Relaxed structures: Pm-3m LaPd3(110) on F-43m ZnS(110)

3 cells of LaPd3(110) on 4 of ZnS(110), with [1-11] along [1-10]; the film is strained by +4.8% and +4.8% in the plane and −3.2% along its normal. The learned potential PET-MAD placed the film on the substrate, for up to three pairs of terminations. DFT then relaxed up to 6 Å on each side of the interface, with the rest of the substrate held and the rest of the film rigid, and the same atoms of each slab alone.

The strained slab of Pm-3m LaPd3(110) alone (12 La and 36 Pd atoms), relaxed in r2SCAN+rVV10:
48
Lattice="7.595 0 0 0 10.7409 0 0 0 23.04" pbc="T T F"
Pd 6.839 1.379 6.691
Pd 4.584 3.045 6.68
Pd 1.903 4.953 6.671
Pd 7.208 6.51 6.711
Pd 4.269 8.64 6.704
Pd 1.971 10.184 6.67
La 4.515 5.814 7.649
La 6.972 9.365 7.648
La 1.939 2.216 7.655
Pd 4.425 0.451 7.813
Pd 7.026 3.959 7.809
Pd 1.942 7.573 7.827
Pd 7.111 1.262 9.337
Pd 4.407 3.189 9.333
Pd 2.019 4.863 9.33
Pd 6.941 6.784 9.342
Pd 4.562 8.42 9.339
Pd 1.9 10.333 9.329
La 4.498 0.447 10.618
La 7.023 4.021 10.616
Pd 4.489 5.804 10.648
La 1.962 7.602 10.624
Pd 7.026 9.393 10.648
Pd 1.962 2.229 10.653
Pd 7.03 1.338 12.1
Pd 4.502 3.125 12.104
Pd 1.967 4.918 12.1
Pd 7.034 6.705 12.104
Pd 4.498 8.498 12.1
Pd 1.971 10.286 12.104
La 1.962 2.231 13.489
La 4.493 5.811 13.489
La 7.025 9.391 13.489
Pd 4.495 0.443 13.588
Pd 7.027 4.023 13.588
Pd 1.964 7.604 13.588
Pd 6.966 1.381 15.043
Pd 4.559 3.082 15.048
Pd 1.902 4.962 15.043
Pd 7.091 6.662 15.048
Pd 4.434 8.542 15.043
Pd 2.028 10.242 15.048
Pd 1.964 2.225 16.183
Pd 4.496 5.806 16.183
Pd 7.028 9.386 16.183
La 4.499 0.446 16.355
La 7.031 4.026 16.355
La 1.968 7.607 16.355

The interface (12 La, 36 Pd, 40 S and 40 Zn atoms), relaxed in r2SCAN+rVV10:
128
Lattice="7.595 0 0 0 10.7409 0 0 0 43.2" pbc="T T F"
S 3.796 4.121 7.113
S 7.593 4.121 7.113
S 3.796 9.491 7.113
S 7.593 9.491 7.113
Zn 1.896 3.067 7.678
Zn 5.693 3.067 7.678
Zn 1.896 8.438 7.678
Zn 5.693 8.438 7.678
Zn 0.002 5.366 9.053
Zn 3.799 5.366 9.053
Zn 0.002 10.737 9.053
Zn 3.799 10.737 9.053
S 1.9 1.343 9.155
S 5.697 1.343 9.155
S 1.9 6.714 9.155
S 5.697 6.714 9.155
S 0.001 4.047 11.012
S 3.799 4.047 11.012
S 0.001 9.418 11.012
S 3.799 9.418 11.012
Zn 1.9 2.696 11.061
Zn 5.697 2.696 11.061
Zn 1.9 8.066 11.061
Zn 5.697 8.066 11.061
Zn 0 0 12.932
Zn 3.798 0 12.932
S 1.899 1.343 12.932
S 5.696 1.343 12.932
Zn 0 5.37 12.932
Zn 3.798 5.37 12.932
S 1.899 6.713 12.932
S 5.696 6.713 12.932
Zn 1.899 2.685 14.83
Zn 5.696 2.685 14.83
S 0 4.028 14.83
S 3.798 4.028 14.83
Zn 1.899 8.056 14.83
Zn 5.696 8.056 14.83
S 0 9.398 14.83
S 3.798 9.398 14.83
Zn 0 0 16.729
Zn 3.798 0 16.729
S 1.899 1.343 16.729
S 5.696 1.343 16.729
Zn 0 5.37 16.729
Zn 3.798 5.37 16.729
S 1.899 6.713 16.729
S 5.696 6.713 16.729
Zn 1.899 2.685 18.628
Zn 5.696 2.685 18.628
S 0 4.028 18.628
S 3.798 4.028 18.628
Zn 1.899 8.056 18.628
Zn 5.696 8.056 18.628
S 0 9.398 18.628
S 3.798 9.398 18.628
S 1.899 1.26 20.465
S 5.675 1.358 20.538
Zn 0.056 5.388 20.529
Zn 3.795 5.445 20.458
S 5.737 6.695 20.516
Zn 7.548 10.725 20.532
S 1.911 6.789 20.564
Zn 3.825 10.677 20.587
Zn 1.929 2.627 22.317
Zn 5.731 2.803 22.348
S 3.755 4.059 22.309
S 0.086 4.035 22.424
Zn 5.714 7.844 22.532
Zn 1.893 8.194 22.456
S 3.924 9.334 22.509
S 7.5 9.414 22.466
S 2.188 1.085 24.069
Zn 3.209 5.316 24.149
Zn 7.585 0.198 24.228
S 5.774 1.784 24.418
S 5.578 6.379 24.383
S 1.549 6.981 24.41
Zn 4.359 10.562 24.509
Zn 0.075 4.933 24.613
Pd 2.306 3.164 25.253
Pd 3.605 7.006 25.941
Pd 6.422 0.441 26.429
Pd 7.479 2.982 26.405
La 4.783 3.901 26.535
La 7.053 7.691 26.514
Pd 1.646 5.336 26.632
La 2.063 0.36 26.793
Pd 4.416 9.379 26.75
Pd 2.192 3.03 28.141
Pd 2.209 8.257 28.093
Pd 4.481 1.364 28.219
Pd 7.039 4.971 28.215
Pd 4.833 6.64 28.258
Pd 7.555 9.921 28.385
La 7.167 2.166 29.446
Pd 4.676 3.94 29.503
La 2.182 5.724 29.518
Pd 2.171 0.436 29.639
Pd 7.262 7.447 29.559
La 4.736 9.349 29.585
Pd 4.681 1.281 31
Pd 2.15 3.071 31
Pd 7.213 4.861 31
Pd 4.681 6.651 31
Pd 2.15 8.441 31
Pd 7.213 10.232 31
La 2.147 0.386 32.424
La 4.678 3.966 32.424
La 7.21 7.547 32.424
Pd 7.258 2.147 32.474
Pd 2.195 5.727 32.474
Pd 4.726 9.308 32.474
Pd 4.841 1.174 33.7
Pd 7.373 4.754 33.7
Pd 2.31 8.334 33.7
Pd 2.069 3.127 33.94
Pd 4.601 6.707 33.94
Pd 7.133 10.288 33.94
Pd 1.818 0.617 35.145
Pd 4.35 4.197 35.145
Pd 6.881 7.778 35.145
La 7.002 2.334 35.392
La 1.939 5.914 35.392
La 4.471 9.494 35.392
Pd 3.969 1.779 36.113
Pd 6.501 5.359 36.113
Pd 1.438 8.94 36.113

The strained slab of Pm-3m LaPd3(110) alone (12 La and 36 Pd atoms), relaxed in r2SCAN+rVV10:
48
Lattice="7.595 0 0 0 10.7409 0 0 0 24" pbc="T T F"
Pd 2.4 2.931 6.676
Pd 3.409 6.928 7.281
La 2.259 0.322 7.824
Pd 6.27 0.638 7.786
Pd 7.54 2.936 7.804
La 4.735 4 7.794
Pd 1.525 5.229 7.863
La 7.279 7.483 7.89
Pd 4.731 9.185 8.012
Pd 2.276 8.403 9.295
Pd 4.426 1.409 9.431
Pd 2.22 2.973 9.404
Pd 4.848 6.662 9.433
Pd 7.568 9.893 9.435
Pd 6.981 4.972 9.479
La 7.205 2.1 10.629
Pd 2.172 0.319 10.736
Pd 4.661 3.953 10.728
La 2.205 5.73 10.692
Pd 7.292 7.475 10.765
La 4.779 9.37 10.788
Pd 4.728 1.25 12.19
Pd 2.196 3.041 12.19
Pd 7.259 4.831 12.19
Pd 4.728 6.621 12.19
Pd 2.196 8.411 12.19
Pd 7.259 10.201 12.19
La 2.193 0.356 13.613
La 4.724 3.936 13.613
La 7.256 7.516 13.613
Pd 7.304 2.116 13.663
Pd 2.241 5.697 13.663
Pd 4.772 9.277 13.663
Pd 4.887 1.143 14.89
Pd 7.419 4.723 14.89
Pd 2.356 8.304 14.89
Pd 2.115 3.097 15.129
Pd 4.647 6.677 15.129
Pd 7.179 10.257 15.129
Pd 1.864 0.587 16.335
Pd 4.396 4.167 16.335
Pd 6.927 7.747 16.335
La 7.048 2.303 16.582
La 1.985 5.884 16.582
La 4.517 9.464 16.582
Pd 4.015 1.749 17.303
Pd 6.547 5.329 17.303
Pd 1.484 8.909 17.303

The interface (12 La, 36 Pd, 40 S and 40 Zn atoms), relaxed in r2SCAN+rVV10:
128
Lattice="7.595 0 0 0 10.7409 0 0 0 43.2" pbc="T T F"
S 3.796 4.121 7.134
S 7.593 4.121 7.134
S 3.796 9.491 7.134
S 7.593 9.491 7.134
Zn 1.896 3.067 7.699
Zn 5.693 3.067 7.699
Zn 1.896 8.438 7.699
Zn 5.693 8.438 7.699
Zn 0.002 5.366 9.074
Zn 3.799 5.366 9.074
Zn 0.002 10.737 9.074
Zn 3.799 10.737 9.074
S 1.9 1.343 9.176
S 5.697 1.343 9.176
S 1.9 6.714 9.176
S 5.697 6.714 9.176
S 0.001 4.047 11.033
S 3.799 4.047 11.033
S 0.001 9.418 11.033
S 3.799 9.418 11.033
Zn 1.9 2.696 11.082
Zn 5.697 2.696 11.082
Zn 1.9 8.066 11.082
Zn 5.697 8.066 11.082
Zn 0 0 12.953
Zn 3.798 0 12.953
S 1.899 1.343 12.953
S 5.696 1.343 12.953
Zn 0 5.37 12.953
Zn 3.798 5.37 12.953
S 1.899 6.713 12.953
S 5.696 6.713 12.953
Zn 1.899 2.685 14.851
Zn 5.696 2.685 14.851
S 0 4.028 14.851
S 3.798 4.028 14.851
Zn 1.899 8.056 14.851
Zn 5.696 8.056 14.851
S 0 9.398 14.851
S 3.798 9.398 14.851
Zn 0 0 16.75
Zn 3.798 0 16.75
S 1.899 1.343 16.75
S 5.696 1.343 16.75
Zn 0 5.37 16.75
Zn 3.798 5.37 16.75
S 1.899 6.713 16.75
S 5.696 6.713 16.75
Zn 1.899 2.685 18.649
Zn 5.696 2.685 18.649
S 0 4.028 18.649
S 3.798 4.028 18.649
Zn 1.899 8.056 18.649
Zn 5.696 8.056 18.649
S 0 9.398 18.649
S 3.798 9.398 18.649
Zn 3.76 0 20.5
S 1.871 1.333 20.544
S 5.693 1.294 20.492
Zn 3.842 5.436 20.518
S 1.913 6.712 20.523
Zn 0.03 5.345 20.604
S 5.752 6.754 20.585
Zn 7.594 10.682 20.603
Zn 5.808 2.819 22.225
Zn 1.882 2.783 22.355
S 3.846 4.038 22.351
S 3.753 9.334 22.394
Zn 1.804 7.938 22.478
Zn 5.766 8.08 22.511
S 0.028 4.113 22.563
S 0.058 9.445 22.594
Zn 3.914 0.468 23.588
S 5.933 1.411 24.067
S 1.619 6.476 24.269
S 2.176 1.64 24.403
Zn 3.541 5.123 24.363
S 5.169 6.987 24.483
Zn 0.335 0.14 24.577
La 0.387 4.34 25.893
Pd 3.12 3.165 26.105
Pd 5.214 5.263 26.253
Zn 6.45 7.612 26.332
La 2.897 7.878 26.352
La 5.3 0.819 26.674
Pd 0.286 9.611 26.695
Pd 0.338 1.577 27.78
Pd 2.847 5.246 27.821
Pd 5.564 3.274 27.947
Pd 0.586 6.816 27.95
Pd 2.741 10.539 27.87
Pd 5.146 9.012 28.035
Pd 0.346 4.257 29.1
La 2.783 2.579 29.23
La 5.437 6.08 29.24
Pd 2.89 7.869 29.285
Pd 5.331 0.779 29.436
La 0.301 9.653 29.407
Pd 0.264 1.695 30.648
Pd 5.339 3.438 30.713
Pd 2.833 5.23 30.658
Pd 0.333 6.938 30.709
Pd 5.395 8.728 30.744
Pd 2.87 10.582 30.683
Pd 2.843 2.518 32.145
Pd 5.375 6.098 32.145
Pd 0.312 9.678 32.145
La 5.375 0.728 32.225
La 0.312 4.308 32.225
La 2.844 7.889 32.225
Pd 0.404 1.56 33.459
Pd 5.289 3.476 33.461
Pd 2.935 5.14 33.459
Pd 0.225 7.056 33.461
Pd 5.467 8.72 33.459
Pd 2.757 10.636 33.461
Pd 5.377 0.729 35.036
Pd 0.313 4.309 35.036
Pd 2.845 7.89 35.036
La 2.841 2.518 35.17
La 5.373 6.098 35.17
La 0.309 9.679 35.17
Pd 0.188 1.71 36.112
Pd 5.498 3.327 36.115
Pd 2.719 5.29 36.112
Pd 0.434 6.907 36.115
Pd 5.251 8.871 36.112
Pd 2.966 10.488 36.115

The strained slab of Pm-3m LaPd3(110) alone (12 La and 36 Pd atoms), relaxed in r2SCAN+rVV10:
48
Lattice="7.595 0 0 0 10.7409 0 0 0 23.04" pbc="T T F"
Pd 2.795 2.749 6.681
La 2.857 7.855 6.702
Pd 0.231 9.391 6.731
La 5.452 0.836 6.802
La 0.229 4.225 6.813
Pd 0.663 1.258 7.37
Pd 5.074 3.841 7.545
Pd 2.894 10.45 7.902
Pd 2.767 5.303 7.996
Pd 0.405 7.003 8.039
Pd 5.357 8.743 7.958
Pd 6.663 2.453 9.188
La 5.413 6.114 9.435
Pd 5.096 0.315 9.503
La 2.867 2.513 9.486
Pd 2.896 7.911 9.459
La 0.297 9.74 9.51
Pd 0.527 4.665 9.553
Pd 2.885 5.312 10.897
Pd 0.325 7.09 10.927
Pd 5.399 8.69 10.924
Pd 2.826 10.497 10.911
Pd 5.171 3.628 11.019
Pd 0.604 1.476 11.061
Pd 2.871 2.545 12.382
Pd 5.402 6.125 12.382
Pd 0.339 9.705 12.382
La 5.402 0.755 12.462
La 0.339 4.335 12.462
La 2.871 7.916 12.462
Pd 0.431 1.587 13.696
Pd 5.316 3.503 13.698
Pd 2.962 5.167 13.696
Pd 0.253 7.083 13.698
Pd 5.494 8.748 13.696
Pd 2.784 10.663 13.698
Pd 5.404 0.756 15.273
Pd 0.341 4.337 15.273
Pd 2.872 7.917 15.273
La 2.868 2.545 15.406
La 5.4 6.125 15.406
La 0.336 9.706 15.406
Pd 0.215 1.737 16.349
Pd 2.747 5.317 16.349
Pd 5.278 8.898 16.349
Pd 5.525 3.354 16.352
Pd 0.462 6.934 16.352
Pd 2.993 10.515 16.352
